Relaxed point defects in HgMo7N28Si14 (P-6)

Each is one defect in a periodic cell, named by the atoms that it adds and removes. Nearby atoms may have rearranged, and its site needn't be the most stable one. Unless it was free, the lattice is the bulk crystal's, which may come from another functional.

One interstitial Si atom (Hg3Mo21N84Si43, charge +3, atomic moments summing to 0.9 μB), loosely relaxed in r2SCAN+rVV10:
151
Lattice="0 0 13.04 11.4683 6.6212 0 0 13.2425 0" pbc="T T T"
Mo 8.725 7.553 0.003
Mo 0.543 10.399 0.002
Mo 10.376 12.286 0.004
Mo 9.833 15.127 0.004
Mo 9.282 17.966 0.008
Mo 11.465 19.846 0.032
N 4.911 5.35 1.249
N 2.188 6.297 1.243
N 7.094 7.243 1.243
N 4.368 8.191 1.237
N 1.636 9.134 1.237
N 6.545 10.083 1.236
N 3.821 11.026 1.236
N 6.007 12.918 1.233
N 3.266 13.884 1.223
N 8.195 14.807 1.244
N 5.458 15.754 1.242
N 7.641 17.643 1.247
N 9.818 6.298 1.27
N 9.261 9.134 1.261
N 1.095 11.972 1.258
N 8.746 11.967 1.252
N 10.928 13.853 1.252
N 10.374 16.704 1.251
N 2.733 3.473 1.354
N 0.02 4.377 1.366
N 0.382 1.469 1.537
Si 1.085 2.999 1.612
Si 4.946 5.372 2.986
Si 2.191 6.323 2.986
Si 9.779 6.268 3.011
Si 7.087 7.245 2.982
Si 4.366 8.199 2.975
Si 1.633 9.136 2.974
Si 9.238 9.124 3.014
Si 6.53 10.082 2.974
Si 3.816 11.021 2.975
Si 1.086 11.933 2.993
Si 8.7 11.988 2.991
Si 5.998 12.916 2.97
Si 3.277 13.844 2.968
Si 10.908 13.902 2.99
Si 8.192 14.812 2.982
Si 5.492 15.744 2.979
Si 10.364 16.706 2.99
Si 7.634 17.636 2.985
Si 2.879 3.494 3.172
Si 11.373 11.137 3.156
Si 0.445 1.41 3.359
N 1.099 3.142 3.418
N 5.995 4.082 3.478
N 3.299 5.08 3.538
N 0.551 6.027 3.538
N 8.152 5.967 3.484
N 5.457 6.941 3.468
N 2.727 7.881 3.459
N 7.613 8.823 3.475
N 4.903 9.768 3.47
N 2.184 10.696 3.475
N 9.785 10.71 3.544
N 7.078 11.655 3.465
N 4.363 12.6 3.456
N 9.283 13.547 3.474
N 6.558 14.484 3.466
N 3.852 15.41 3.532
N 11.465 15.456 3.478
N 8.73 16.384 3.48
N 10.911 18.283 3.491
N 1.666 13.488 3.568
N 10.248 7.841 3.652
Hg 0.592 1.685 6.428
Hg 3.939 6.954 6.527
Hg 7.661 13.21 6.527
N 1.097 3.143 9.548
N 3.286 5.05 9.527
N 7.642 8.815 9.547
N 4.384 12.592 9.529
N 1.639 13.548 9.545
N 3.832 15.439 9.53
N 6.013 4.093 9.557
N 0.548 5.982 9.552
N 8.198 5.982 9.57
N 5.466 6.93 9.569
N 2.731 7.887 9.559
N 10.38 7.87 9.552
N -0.001 8.819 9.57
N 4.918 9.765 9.556
N 2.182 10.717 9.566
N 9.832 10.708 9.55
N 7.109 11.652 9.568
N 9.288 13.547 9.571
N 6.559 14.495 9.566
N 8.74 16.386 9.566
N 10.923 18.279 9.569
Si 0.549 1.564 10.041
Si 2.748 3.469 9.992
Si 0.001 4.407 10.027
Si 4.923 5.354 10.035
Si 2.19 6.307 10.006
Si 7.103 7.241 10.047
Si 4.372 8.194 10.043
Si 1.636 9.142 10.049
Si 9.278 9.13 10.011
Si 6.554 10.078 10.042
Si 3.826 11.025 10.038
Si 8.742 11.972 10.045
Si 6.014 12.915 10.038
Si 3.291 13.853 9.994
Si 10.924 13.866 10.046
Si 5.47 15.758 10.034
Si 7.65 17.647 10.049
Si 9.832 6.293 10.056
Si 1.091 11.972 10.053
Si 8.196 14.811 10.051
Si 10.375 16.702 10.053
N 2.773 3.506 11.735
N 3.31 13.81 11.737
N 0.553 1.565 11.787
N 4.925 5.348 11.786
N 2.194 6.319 11.76
N 9.841 6.3 11.805
N 7.1 7.24 11.793
N 4.37 8.191 11.787
N 1.633 9.139 11.794
N 9.25 9.12 11.763
N 6.553 10.08 11.787
N 3.821 11.025 11.783
N 11.458 11.023 11.779
N 1.082 11.983 11.802
N 8.752 11.976 11.796
N 6.017 12.916 11.783
N 10.916 13.854 11.797
N 8.199 14.809 11.797
N 5.472 15.765 11.783
N 10.374 16.705 11.8
N 7.65 17.647 11.796
Mo 2.284 1.891 12.883
Mo 4.392 3.782 13.03
Mo 1.671 4.781 12.975
Mo 6.556 5.667 13.038
Mo 3.83 6.621 13.032
Mo 1.092 7.562 13.035
Mo 6.003 8.506 13.032
Mo 10.841 9.43 12.991
Mo 3.277 9.453 13.03
Mo 8.182 10.396 13.038
Mo 5.459 11.342 13.028
Mo 2.73 12.28 13.034
Mo 7.649 13.23 13.037
Mo 4.927 14.175 13.023
Mo 7.106 16.068 13.038

One interstitial Si atom (Hg3Mo21N84Si43, charge -1, atomic moments summing to 0.4 μB), loosely relaxed in r2SCAN+rVV10:
151
Lattice="0 0 13.04 11.4683 6.6212 0 0 13.2425 0" pbc="T T T"
Mo 0.005 0.014 0.001
Mo 2.185 1.905 0.005
Mo 4.368 3.803 0.006
Mo 1.644 4.747 0.005
Mo 6.579 5.674 0.016
Mo 3.828 6.635 0.004
Mo 1.097 7.583 0.005
Mo 8.741 7.582 0.003
Mo 6.009 8.528 0.002
Mo 3.282 9.474 0.003
Mo 10.924 9.477 0.004
Mo 0.547 10.422 0.002
Mo 8.198 10.425 0.004
Mo 5.466 11.365 0.003
Mo 2.733 12.314 0.003
Mo 10.38 12.312 0.004
Mo 7.647 13.263 0.002
Mo 4.923 14.204 0.004
Mo 9.836 15.151 0.004
Mo 7.114 16.12 0.016
Mo 9.259 17.985 0.015
N 9.836 6.327 1.248
N 5.459 15.783 1.248
N 0.547 1.592 1.253
N 2.731 3.483 1.254
N 0.005 4.431 1.254
N 7.65 4.43 1.297
N 4.917 5.375 1.253
N 2.189 6.322 1.255
N 7.107 7.273 1.254
N 4.373 8.213 1.252
N 1.643 9.161 1.252
N 9.288 9.161 1.254
N 6.559 10.105 1.252
N 3.827 11.052 1.251
N 1.096 11.997 1.25
N 8.741 12.001 1.253
N 6.011 12.942 1.251
N 3.281 13.889 1.253
N 10.929 13.888 1.254
N 8.201 14.835 1.252
N 10.381 16.724 1.252
Si 0.549 1.593 2.984
Si 2.732 3.484 2.984
Si 0.003 4.431 2.986
Si 7.65 4.432 3.022
Si 4.918 5.377 2.978
Si 2.188 6.322 2.986
Si 9.833 6.326 2.969
Si 7.104 7.27 2.982
Si 4.374 8.212 2.983
Si 1.643 9.158 2.983
Si 9.287 9.161 2.985
Si 6.558 10.106 2.984
Si 3.828 11.05 2.983
Si 1.098 11.997 2.979
Si 8.742 11.998 2.985
Si 6.011 12.943 2.982
Si 3.28 13.887 2.983
Si 10.927 13.889 2.985
Si 8.199 14.834 2.978
Si 5.462 15.781 2.969
Si 10.38 16.722 2.976
N 3.824 2.221 3.485
N 1.095 3.168 3.489
N 5.999 4.11 3.481
N 3.279 5.059 3.49
N 0.551 6.006 3.488
N 8.203 6.018 3.486
N 5.465 6.952 3.484
N 2.735 7.898 3.486
N 10.381 7.899 3.489
N 0.007 8.844 3.489
N 7.649 8.847 3.488
N 4.919 9.79 3.484
N 2.189 10.736 3.485
N 9.834 10.736 3.487
N 7.103 11.683 3.485
N 4.373 12.627 3.485
N 1.641 13.572 3.487
N 9.29 13.572 3.484
N 6.555 14.522 3.477
N 8.75 16.405 3.492
N 10.926 18.304 3.479
Hg 4.847 3.569 6.504
Hg 7.866 14.984 6.489
Hg 9.847 18.784 6.458
Si 7.4 4.553 6.604
Si 7.635 4.436 8.935
N 5.984 4.108 9.521
N 8.205 6.028 9.498
N 8.755 16.403 9.496
N 3.831 2.224 9.576
N 1.096 3.169 9.563
N 3.285 5.062 9.572
N 0.549 6.009 9.564
N 5.467 6.948 9.562
N 2.734 7.9 9.564
N 10.378 7.893 9.57
N 7.647 8.84 9.571
N 0 8.851 9.571
N 4.919 9.789 9.564
N 2.187 10.738 9.563
N 9.832 10.737 9.564
N 7.102 11.684 9.564
N 4.374 12.629 9.563
N 1.642 13.573 9.562
N 9.284 13.581 9.576
N 6.556 14.529 9.57
N 10.922 18.303 9.566
Si 0.545 1.591 10.062
Si 2.738 3.486 10.064
Si 0.002 4.432 10.06
Si 4.944 5.366 10.073
Si 2.191 6.321 10.062
Si 9.807 6.306 10.071
Si 7.112 7.239 10.062
Si 4.377 8.208 10.059
Si 1.637 9.16 10.063
Si 9.284 9.156 10.06
Si 6.56 10.102 10.062
Si 3.827 11.051 10.061
Si 1.09 11.997 10.062
Si 8.741 12.005 10.061
Si 6.015 12.95 10.06
Si 3.282 13.892 10.064
Si 10.923 13.896 10.061
Si 8.194 14.872 10.066
Si 5.483 15.802 10.081
Si 10.347 16.734 10.068
N 0.549 1.594 11.796
N 2.73 3.483 11.799
N 0.005 4.431 11.796
N 4.93 5.369 11.799
N 2.188 6.323 11.797
N 9.821 6.318 11.796
N 7.111 7.257 11.793
N 4.373 8.211 11.795
N 1.644 9.16 11.797
N 9.288 9.162 11.797
N 6.559 10.107 11.796
N 3.827 11.052 11.795
N 1.095 11.997 11.795
N 8.742 12 11.796
N 6.011 12.945 11.795
N 3.28 13.889 11.797
N 10.929 13.888 11.798
N 8.2 14.853 11.795
N 5.469 15.794 11.804
N 10.364 16.728 11.795
N 7.648 4.43 11.888

Hg in place of one Mo atom (Hg4Mo20N84Si42, charge +2), loosely relaxed in r2SCAN+rVV10:
150
Lattice="0 0 13.04 11.4683 6.6212 0 0 13.2425 0" pbc="T T T"
Mo 2.125 1.86 0.002
Mo 4.409 3.846 0.003
Mo 1.652 4.724 0
Mo 6.565 5.707 0.001
Mo 3.818 6.641 0
Mo 11.438 6.614 0.001
Mo 1.092 7.568 0
Mo 8.74 7.566 0.001
Mo 6.009 8.505 0
Mo 3.276 9.474 0
Mo 10.916 9.461 0
Mo 0.532 10.387 0
Mo 8.216 10.38 0.001
Mo 5.517 11.312 0.002
Mo 2.658 12.299 0.002
Mo 10.4 12.291 0
Mo 7.678 13.178 0.002
Mo 9.82 15.127 0
Mo 7.104 16.148 0.003
Mo 9.287 17.975 0
N 0.512 1.574 1.249
N 2.751 3.448 1.231
N 0.018 4.413 1.247
N 4.921 5.403 1.248
N 2.184 6.306 1.246
N 4.362 8.213 1.245
N 1.64 9.144 1.247
N 6.572 10.058 1.249
N 3.83 11.063 1.234
N 1.054 11.961 1.249
N 8.775 11.957 1.247
N 10.923 13.875 1.247
N 8.166 14.811 1.231
N 10.367 16.696 1.247
N 7.662 4.444 1.252
N 9.822 6.302 1.252
N 7.105 7.26 1.252
N 9.291 9.137 1.252
N 6.153 12.759 1.291
N 3.061 13.828 1.292
N 5.533 15.976 1.291
Si 0.539 1.571 3.001
Si 2.737 3.462 2.978
Si 0.009 4.412 2.99
Si 7.646 4.422 3.006
Si 4.919 5.372 3.001
Si 2.185 6.306 2.987
Si 9.826 6.303 2.993
Si 7.103 7.255 2.994
Si 4.367 8.206 2.987
Si 1.637 9.143 2.989
Si 9.287 9.142 2.994
Si 6.562 10.083 3.002
Si 3.824 11.042 2.982
Si 1.081 11.975 3.001
Si 8.749 11.971 2.999
Si 6.026 12.905 3.009
Si 3.252 13.866 3.01
Si 10.926 13.872 2.988
Si 8.186 14.816 2.978
Si 5.469 15.792 3.009
Si 10.37 16.701 2.989
N 1.102 3.147 3.469
N 6.013 4.126 3.525
N 3.278 5.039 3.46
N 0.549 5.989 3.478
N 8.192 5.995 3.486
N 5.462 6.95 3.472
N 2.73 7.884 3.47
N 10.372 7.879 3.477
N 0 8.826 3.478
N 7.651 8.826 3.485
N 4.915 9.783 3.47
N 2.187 10.722 3.47
N 9.843 10.714 3.48
N 7.121 11.645 3.516
N 4.374 12.619 3.462
N 1.614 13.548 3.517
N 9.282 13.558 3.461
N 6.543 14.502 3.451
N 3.829 15.441 3.46
N 8.729 16.388 3.47
N 10.911 18.277 3.473
Hg 3.825 6.608 6.52
Hg 7.648 13.259 6.516
Hg 11.456 19.855 6.519
N 6.015 4.132 9.51
N 7.125 11.641 9.518
N 1.608 13.548 9.518
N 1.102 3.147 9.571
N 3.279 5.04 9.581
N 0.549 5.99 9.563
N 8.193 5.996 9.555
N 5.462 6.952 9.568
N 2.73 7.885 9.57
N 10.371 7.88 9.563
N -0.001 8.827 9.562
N 7.652 8.825 9.556
N 4.915 9.784 9.571
N 2.187 10.723 9.571
N 9.844 10.714 9.56
N 4.373 12.619 9.572
N 9.282 13.558 9.58
N 6.544 14.503 9.583
N 3.828 15.443 9.575
N 8.729 16.389 9.57
N 10.91 18.277 9.568
Si 0.537 1.573 10.04
Si 7.648 4.424 10.036
Si 4.919 5.376 10.041
Si 9.826 6.304 10.048
Si 7.103 7.256 10.047
Si 9.287 9.142 10.047
Si 6.562 10.081 10.04
Si 1.079 11.974 10.04
Si 8.752 11.97 10.042
Si 6.03 12.902 10.009
Si 3.247 13.866 10.009
Si 5.471 15.798 10.009
Si 2.736 3.464 10.064
Si 0.01 4.412 10.051
Si 2.185 6.308 10.054
Si 4.367 8.207 10.054
Si 1.636 9.144 10.052
Si 3.823 11.041 10.06
Si 10.926 13.872 10.052
Si 8.188 14.816 10.064
Si 10.37 16.701 10.052
N 6.167 12.743 11.731
N 3.041 13.826 11.731
N 5.538 15.996 11.732
N 0.511 1.575 11.792
N 2.752 3.448 11.81
N 0.018 4.413 11.793
N 7.663 4.445 11.789
N 4.921 5.404 11.793
N 2.184 6.306 11.795
N 9.822 6.303 11.79
N 7.105 7.26 11.789
N 4.362 8.214 11.795
N 1.64 9.144 11.793
N 9.29 9.138 11.789
N 6.573 10.057 11.792
N 3.83 11.064 11.807
N 1.053 11.961 11.792
N 8.776 11.957 11.794
N 10.924 13.875 11.793
N 8.165 14.811 11.81
N 10.367 16.696 11.794
Hg 4.917 14.188 12.927

Hg in place of one Mo atom (Hg4Mo20N84Si42, charge -2), loosely relaxed in r2SCAN+rVV10:
150
Lattice="0 0 13.04 11.4683 6.6212 0 0 13.2425 0" pbc="T T T"
Hg 0.001 0.004 0.002
Mo 2.21 1.952 -0.001
Mo 4.361 3.799 0
Mo 1.656 4.765 0.001
Mo 6.524 5.67 0.001
Mo 3.82 6.618 0.001
Mo 1.106 7.567 0.001
Mo 8.683 7.556 0
Mo 5.997 8.509 0
Mo 3.303 9.432 0.001
Mo 10.94 9.527 0.001
Mo 0.581 10.353 0.001
Mo 8.2 10.407 0
Mo 5.477 11.331 0.001
Mo 2.778 12.246 -0.001
Mo 10.381 12.316 0
Mo 7.643 13.245 0
Mo 4.916 14.186 0.001
Mo 9.83 15.136 0
Mo 7.075 16.071 0.001
Mo 9.215 17.955 -0.001
N 9.287 9.146 1.238
N 8.741 11.987 1.247
N 6.009 12.92 1.246
N 3.277 13.867 1.236
N 10.926 13.885 1.25
N 8.187 14.82 1.246
N 5.447 15.763 1.249
N 10.372 16.712 1.237
N 0.623 1.792 1.3
N 2.746 3.505 1.263
N 7.6 4.396 1.261
N 0.01 4.464 1.261
N 4.905 5.362 1.258
N 2.191 6.319 1.26
N 9.612 6.259 1.302
N 7.062 7.251 1.26
N 4.375 8.185 1.259
N 1.663 9.113 1.262
N 6.566 10.081 1.251
N 3.861 11.004 1.262
N 1.24 11.811 1.301
Si 0.557 1.608 2.978
Si 2.723 3.476 2.998
Si 0.009 4.426 2.997
Si 7.631 4.415 2.996
Si 4.91 5.358 2.99
Si 2.186 6.312 2.991
Si 9.799 6.298 2.979
Si 7.098 7.241 2.995
Si 4.374 8.193 2.991
Si 1.65 9.146 2.997
Si 9.293 9.139 2.962
Si 6.563 10.08 2.98
Si 3.829 11.022 2.998
Si 1.115 11.956 2.978
Si 8.743 11.981 2.975
Si 6.005 12.922 2.974
Si 3.269 13.868 2.96
Si 10.927 13.885 2.979
Si 8.189 14.823 2.974
Si 5.449 15.762 2.978
Si 10.376 16.719 2.961
N 3.813 2.202 3.481
N 5.991 4.09 3.496
N 3.276 5.052 3.496
N 0.548 6.009 3.497
N 5.457 6.931 3.494
N 2.739 7.88 3.496
N 10.381 7.878 3.46
N 0.001 8.838 3.482
N 7.655 8.822 3.482
N 4.931 9.763 3.498
N 9.832 10.721 3.481
N 7.103 11.663 3.476
N 4.369 12.61 3.48
N 1.633 13.556 3.461
N 9.285 13.562 3.475
N 6.549 14.502 3.474
N 8.736 16.396 3.479
N 10.925 18.291 3.462
N 1.099 3.186 3.556
N 8.16 5.98 3.554
N 2.21 10.697 3.556
Hg 0.001 0 6.521
Hg 3.823 6.624 6.521
Hg 7.646 13.243 6.521
N 1.099 3.186 9.486
N 5.991 4.091 9.545
N 3.275 5.052 9.545
N 0.548 6.01 9.544
N 8.161 5.981 9.488
N 5.457 6.932 9.546
N 2.738 7.882 9.544
N 4.931 9.764 9.544
N 2.209 10.699 9.486
N 3.813 2.203 9.56
N 10.381 7.879 9.581
N 0.001 8.839 9.559
N 7.655 8.823 9.559
N 9.832 10.722 9.56
N 7.103 11.664 9.566
N 4.369 12.611 9.561
N 1.634 13.557 9.578
N 9.285 13.563 9.566
N 6.549 14.503 9.566
N 8.736 16.397 9.561
N 10.925 18.292 9.578
Si 2.723 3.477 10.043
Si 0.009 4.427 10.044
Si 7.632 4.417 10.045
Si 2.187 6.313 10.049
Si 7.098 7.242 10.046
Si 4.374 8.194 10.05
Si 1.649 9.147 10.044
Si 3.829 11.023 10.043
Si 0.558 1.608 10.063
Si 4.91 5.359 10.051
Si 9.8 6.299 10.063
Si 9.292 9.14 10.079
Si 6.563 10.081 10.061
Si 1.114 11.958 10.064
Si 8.743 11.982 10.066
Si 6.005 12.923 10.066
Si 3.269 13.868 10.08
Si 10.927 13.886 10.062
Si 8.189 14.823 10.066
Si 5.449 15.763 10.062
Si 10.376 16.72 10.08
N 0.622 1.792 11.741
N 9.613 6.26 11.74
N 1.239 11.812 11.741
N 2.746 3.506 11.778
N 7.599 4.396 11.78
N 0.011 4.464 11.78
N 4.905 5.362 11.783
N 2.191 6.319 11.781
N 7.062 7.251 11.781
N 4.375 8.186 11.782
N 1.663 9.114 11.779
N 9.287 9.146 11.803
N 6.565 10.081 11.79
N 3.861 11.004 11.778
N 8.741 11.988 11.794
N 6.009 12.92 11.795
N 3.279 13.867 11.805
N 10.927 13.885 11.791
N 8.186 14.82 11.795
N 5.447 15.764 11.791
N 10.373 16.712 11.804

Hg in place of one Mo atom (Hg4Mo20N84Si42, charge -4), loosely relaxed in r2SCAN+rVV10:
150
Lattice="0 0 13.04 11.4683 6.6212 0 0 13.2425 0" pbc="T T T"
N 9.28 9.154 1.239
N 6.558 10.08 1.247
N 8.743 11.991 1.243
N 6.014 12.917 1.243
N 3.29 13.873 1.239
N 10.932 13.882 1.247
N 8.181 14.821 1.243
N 5.449 15.768 1.246
N 10.368 16.7 1.24
N 0.615 1.771 1.304
N 2.746 3.504 1.262
N 7.602 4.399 1.262
N 0.008 4.461 1.264
N 4.904 5.365 1.255
N 2.191 6.315 1.256
N 9.63 6.266 1.305
N 7.062 7.248 1.265
N 4.375 8.187 1.256
N 1.663 9.116 1.263
N 3.858 11.005 1.263
N 1.226 11.827 1.304
Si 0.554 1.599 2.964
Si 2.719 3.474 2.99
Si 0.011 4.421 2.992
Si 7.635 4.42 2.99
Si 4.91 5.358 2.982
Si 2.186 6.312 2.983
Si 9.807 6.3 2.964
Si 7.101 7.238 2.993
Si 4.374 8.193 2.983
Si 9.294 9.137 2.958
Si 1.65 9.151 2.991
Si 6.562 10.079 2.97
Si 3.824 11.023 2.991
Si 1.109 11.964 2.963
Si 8.744 11.981 2.964
Si 6.004 12.922 2.964
Si 3.267 13.868 2.958
Si 10.929 13.885 2.97
Si 8.189 14.825 2.964
Si 5.448 15.764 2.969
Si 10.377 16.721 2.958
N 3.816 2.204 3.485
N 5.991 4.092 3.498
N 3.275 5.052 3.497
N 0.549 6.009 3.501
N 5.456 6.931 3.5
N 2.739 7.88 3.498
N 10.376 7.883 3.48
N 0.002 8.836 3.485
N 7.652 8.823 3.486
N 4.93 9.763 3.5
N 9.831 10.723 3.483
N 7.104 11.663 3.475
N 4.372 12.609 3.483
N 1.64 13.558 3.48
N 9.285 13.563 3.474
N 6.549 14.502 3.473
N 8.734 16.394 3.483
N 10.922 18.285 3.481
N 1.099 3.185 3.564
N 8.161 5.98 3.564
N 2.21 10.698 3.564
Hg 0 -0.001 6.515
Hg 3.815 6.62 6.518
Hg 7.646 13.243 6.517
N 3.816 2.205 9.549
N 1.1 3.187 9.468
N 5.991 4.093 9.536
N 3.275 5.054 9.537
N 0.549 6.01 9.533
N 8.16 5.981 9.468
N 5.456 6.931 9.535
N 2.739 7.881 9.536
N 0.002 8.837 9.549
N 7.652 8.825 9.548
N 4.931 9.764 9.534
N 2.21 10.699 9.468
N 10.376 7.884 9.552
N 9.831 10.724 9.55
N 7.104 11.663 9.559
N 4.372 12.61 9.551
N 1.64 13.559 9.553
N 9.285 13.564 9.56
N 6.548 14.503 9.56
N 8.734 16.395 9.551
N 10.922 18.286 9.552
Si 2.719 3.475 10.044
Si 0.011 4.422 10.042
Si 7.635 4.421 10.044
Si 7.101 7.239 10.041
Si 1.65 9.153 10.043
Si 3.824 11.024 10.042
Si 0.554 1.601 10.067
Si 4.91 5.359 10.052
Si 2.186 6.313 10.051
Si 9.807 6.301 10.067
Si 4.375 8.194 10.051
Si 9.294 9.138 10.076
Si 6.562 10.08 10.064
Si 1.109 11.964 10.068
Si 8.744 11.982 10.07
Si 6.004 12.923 10.07
Si 3.267 13.869 10.076
Si 10.928 13.886 10.064
Si 8.189 14.825 10.07
Si 5.448 15.765 10.065
Si 10.378 16.722 10.076
N 0.616 1.775 11.726
N 9.626 6.266 11.727
N 1.229 11.825 11.727
N 2.746 3.505 11.772
N 7.602 4.4 11.772
N 0.008 4.462 11.77
N 4.905 5.365 11.779
N 2.191 6.316 11.778
N 7.062 7.248 11.769
N 4.375 8.187 11.778
N 1.663 9.116 11.771
N 9.28 9.154 11.795
N 6.558 10.08 11.787
N 3.858 11.005 11.771
N 8.743 11.991 11.791
N 6.014 12.918 11.791
N 3.29 13.873 11.795
N 10.932 13.882 11.787
N 8.181 14.821 11.791
N 5.449 15.768 11.788
N 10.368 16.701 11.795
Hg -0.001 0.004 13.027
Mo 2.227 1.939 13.036
Mo 4.359 3.799 13.037
Mo 1.645 4.753 13.037
Mo 6.53 5.671 13.037
Mo 3.821 6.623 13.037
Mo 1.111 7.572 13.037
Mo 8.676 7.58 13.037
Mo 6.003 8.499 13.037
Mo 3.296 9.439 13.037
Mo 10.921 9.528 13.036
Mo 0.563 10.344 13.037
Mo 8.197 10.406 13.037
Mo 5.47 11.331 13.037
Mo 2.793 12.267 13.037
Mo 10.388 12.315 13.037
Mo 7.647 13.243 13.037
Mo 4.916 14.184 13.037
Mo 9.828 15.135 13.037
Mo 7.078 16.083 13.037
Mo 9.228 17.936 13.037

Hg in place of one Mo atom (Hg4Mo20N84Si42, charge +1, atomic moments summing to 0.9 μB), loosely relaxed in r2SCAN+rVV10:
150
Lattice="0 0 13.04 11.4683 6.6212 0 0 13.2425 0" pbc="T T T"
Mo 2.118 1.848 0.001
Mo 4.428 3.849 0
Mo 1.655 4.715 0
Mo 6.567 5.703 0
Mo 3.822 6.642 0
Mo 11.435 6.609 0
Mo 1.097 7.564 0
Mo 8.742 7.568 0.001
Mo 6.013 8.504 0
Mo 3.277 9.47 0.001
Mo 10.92 9.458 0
Mo 0.532 10.392 0
Mo 8.214 10.383 0.001
Mo 5.525 11.312 0.004
Mo 2.663 12.292 0.003
Mo 10.402 12.289 0.001
Mo 7.687 13.179 0.004
Mo 9.823 15.123 0.002
Mo 7.117 16.141 0.003
Mo 9.29 17.974 0
N 0.508 1.569 1.249
N 2.759 3.44 1.226
N 0.02 4.41 1.247
N 4.924 5.406 1.249
N 2.187 6.3 1.243
N 4.366 8.211 1.245
N 1.639 9.142 1.245
N 3.825 11.058 1.232
N 1.055 11.961 1.25
N 10.929 13.871 1.246
N 8.176 14.817 1.232
N 10.37 16.695 1.246
N 7.666 4.444 1.254
N 9.82 6.302 1.252
N 7.109 7.259 1.252
N 9.292 9.139 1.252
N 6.575 10.055 1.253
N 8.779 11.955 1.252
N 6.137 12.777 1.281
N 3.052 13.836 1.297
N 5.524 15.979 1.293
Si 0.54 1.568 2.999
Si 2.739 3.458 2.969
Si 0.011 4.409 2.986
Si 7.645 4.422 3.003
Si 4.923 5.371 2.998
Si 2.187 6.304 2.981
Si 9.826 6.302 2.991
Si 7.104 7.256 2.992
Si 4.369 8.207 2.982
Si 1.637 9.143 2.983
Si 9.287 9.142 2.992
Si 6.562 10.085 2.999
Si 3.823 11.043 2.974
Si 1.081 11.976 2.998
Si 8.748 11.97 2.996
Si 6.023 12.908 2.991
Si 3.248 13.866 3.003
Si 10.926 13.87 2.984
Si 8.187 14.816 2.972
Si 5.469 15.794 3.001
Si 10.37 16.701 2.984
N 6.545 14.504 3.448
N 1.103 3.145 3.468
N 6.014 4.127 3.533
N 3.28 5.037 3.458
N 0.551 5.987 3.477
N 8.192 5.995 3.488
N 5.463 6.951 3.474
N 2.731 7.882 3.467
N 10.372 7.878 3.478
N 0 8.825 3.477
N 7.653 8.826 3.489
N 4.915 9.784 3.47
N 2.186 10.721 3.471
N 9.845 10.713 3.484
N 7.119 11.648 3.515
N 4.371 12.62 3.459
N 1.61 13.547 3.527
N 9.284 13.557 3.464
N 3.829 15.441 3.464
N 8.731 16.389 3.474
N 10.911 18.276 3.474
Hg 3.823 6.603 6.519
Hg 11.431 6.606 6.518
Hg 7.645 13.27 6.517
N 6.016 4.135 9.498
N 7.121 11.647 9.523
N 1.602 13.547 9.503
N 1.103 3.146 9.571
N 3.28 5.039 9.581
N 0.55 5.989 9.563
N 8.192 5.998 9.552
N 5.463 6.954 9.566
N 2.731 7.884 9.572
N 10.369 7.88 9.561
N -0.001 8.826 9.564
N 7.652 8.828 9.553
N 4.915 9.786 9.571
N 2.186 10.723 9.57
N 9.844 10.715 9.557
N 4.37 12.62 9.576
N 9.283 13.559 9.578
N 6.544 14.506 9.587
N 3.827 15.443 9.568
N 8.729 16.39 9.568
N 10.908 18.277 9.566
Si 0.537 1.57 10.041
Si 7.646 4.424 10.038
Si 4.922 5.375 10.042
Si 7.104 7.258 10.05
Si 6.562 10.085 10.044
Si 1.078 11.976 10.042
Si 8.75 11.971 10.047
Si 6.025 12.907 10.03
Si 3.24 13.868 10.014
Si 5.469 15.802 10.017
Si 2.738 3.462 10.071
Si 0.01 4.411 10.054
Si 2.186 6.306 10.059
Si 9.825 6.304 10.05
Si 4.368 8.209 10.059
Si 1.636 9.145 10.058
Si 9.286 9.143 10.05
Si 3.822 11.042 10.069
Si 10.926 13.871 10.057
Si 8.188 14.817 10.071
Si 10.369 16.702 10.057
N 6.146 12.766 11.747
N 3.026 13.834 11.721
N 5.53 16.002 11.727
N 0.505 1.57 11.79
N 2.758 3.441 11.813
N 0.019 4.41 11.793
N 7.666 4.445 11.786
N 4.925 5.409 11.79
N 2.187 6.301 11.797
N 9.82 6.302 11.789
N 7.109 7.259 11.789
N 4.366 8.212 11.796
N 1.639 9.143 11.795
N 9.291 9.139 11.789
N 6.574 10.056 11.789
N 3.825 11.06 11.81
N 1.054 11.961 11.79
N 8.779 11.956 11.79
N 10.928 13.872 11.795
N 8.175 14.817 11.811
N 10.369 16.695 11.795
Hg 4.896 14.203 12.935
